Relaxed structures from a DFT study of H2O adsorbed on bare rutile GeO2(110)

They can include metastable forms and reference structures, such as a clean host or a free molecule. Learned potentials proposed many of the starting structures, and made any amorphous part.

A slab (Ge48H2O97), relaxed in r2SCAN+rVV10 with the first 72 atoms held:
147
Lattice="10.6193 0 0 3.3333 10.0826 0 0 0 29" pbc="T T F"
O 6.471 0.84 5
O 8.796 2.521 5
O 11.121 4.201 5
O 2.828 5.881 5
O 5.153 7.562 5
O 7.479 9.242 5
Ge 5.308 0 6.067
Ge 7.633 1.681 6.067
Ge 9.959 3.361 6.067
Ge 12.284 5.041 6.067
Ge 3.99 6.722 6.067
Ge 6.316 8.402 6.067
O 8.778 0.096 6.162
O 4.163 1.584 6.163
O 11.103 1.776 6.162
O 6.489 3.264 6.163
O 2.809 3.457 6.162
O 8.814 4.944 6.163
O 5.135 5.137 6.162
O 11.139 6.625 6.163
O 7.46 6.818 6.162
O 2.846 8.305 6.163
O 9.786 8.498 6.162
O 5.171 9.986 6.163
Ge 10.618 0 6.459
Ge 2.324 1.68 6.459
Ge 4.649 3.361 6.459
Ge 6.975 5.041 6.459
Ge 9.3 6.722 6.459
Ge 11.626 8.402 6.459
O 6.47 0.84 7.44
O 8.796 2.52 7.44
O 11.121 4.2 7.44
O 2.827 5.881 7.44
O 5.153 7.561 7.44
O 7.478 9.242 7.44
O 10.617 0 8.256
O 2.323 1.68 8.256
O 4.649 3.361 8.256
O 6.974 5.041 8.256
O 9.299 6.722 8.256
O 11.625 8.402 8.256
Ge 6.47 0.84 9.282
Ge 8.795 2.52 9.282
Ge 11.121 4.2 9.282
Ge 2.827 5.881 9.282
Ge 5.152 7.561 9.282
Ge 7.478 9.242 9.282
O 8.347 0.692 9.391
O 4.593 0.988 9.39
O 10.672 2.372 9.391
O 6.918 2.668 9.39
O 2.378 4.053 9.391
O 9.244 4.349 9.39
O 4.704 5.733 9.391
O 11.569 6.029 9.39
O 7.029 7.413 9.391
O 3.276 7.71 9.39
O 9.355 9.094 9.391
O 5.601 9.39 9.39
Ge 1.161 0.84 9.512
Ge 3.486 2.52 9.512
Ge 5.811 4.201 9.512
Ge 8.137 5.881 9.512
Ge 10.462 7.562 9.512
Ge 12.788 9.242 9.512
O 10.617 -0.001 10.677
O 2.323 1.68 10.677
O 4.649 3.36 10.677
O 6.974 5.041 10.677
O 9.3 6.721 10.677
O 11.625 8.402 10.677
O 6.474 0.858 11.25
O 11.102 4.203 11.248
O 2.823 5.891 11.245
O 7.471 9.249 11.246
O 8.787 2.529 11.266
O 5.146 7.57 11.251
Ge 5.309 0.006 12.396
Ge 7.642 1.692 12.45
Ge 9.942 3.355 12.446
Ge 12.278 5.042 12.394
Ge 3.985 6.728 12.413
Ge 6.311 8.408 12.413
O 8.741 0.148 12.532
O 4.194 1.536 12.544
O 11.065 1.828 12.53
O 2.769 3.512 12.512
O 5.093 5.197 12.52
O 11.174 6.578 12.543
O 7.417 6.876 12.52
O 2.88 8.259 12.547
O 9.746 8.553 12.512
O 5.205 9.938 12.547
Ge 10.611 0.008 12.647
Ge 2.317 1.687 12.642
O 6.519 3.224 12.56
Ge 4.64 3.368 12.632
O 8.842 4.903 12.559
Ge 6.967 5.051 12.636
Ge 9.295 6.732 12.631
Ge 11.62 8.408 12.643
O 11.149 4.196 13.649
O 6.461 0.814 13.652
O 8.807 2.509 13.722
O 2.833 5.88 13.667
O 5.154 7.561 13.673
O 7.477 9.235 13.668
O 10.606 0.02 14.493
O 2.303 1.705 14.488
O 4.598 3.403 14.472
O 6.932 5.099 14.488
O 9.274 6.782 14.472
O 11.609 8.421 14.487
Ge 6.448 0.846 15.438
Ge 11.122 4.226 15.431
Ge 2.828 5.897 15.46
Ge 5.142 7.577 15.465
Ge 7.465 9.246 15.461
O 6.883 2.628 15.6
Ge 8.767 2.552 15.612
O 9.296 4.371 15.604
O 4.609 0.945 15.735
O 11.605 6 15.735
O 8.266 0.749 15.761
O 10.638 2.475 15.805
O 2.337 4.128 15.78
Ge 5.791 4.192 15.805
O 4.674 5.8 15.799
Ge 8.15 5.898 15.802
O 6.976 7.464 15.799
O 3.307 7.672 15.759
O 9.296 9.156 15.782
O 5.629 9.349 15.759
Ge 1.142 0.87 15.854
Ge 3.471 2.532 15.858
Ge 10.456 7.58 15.857
Ge 12.761 9.274 15.856
O 10.591 0.037 16.928
O 2.318 1.686 16.932
O 4.654 3.365 16.916
O 7.054 4.933 16.913
O 9.296 6.713 16.916
O 11.621 8.407 16.931
O 8.452 2.839 17.574
H 7.914 3.714 17.553
H 9.246 2.944 18.114
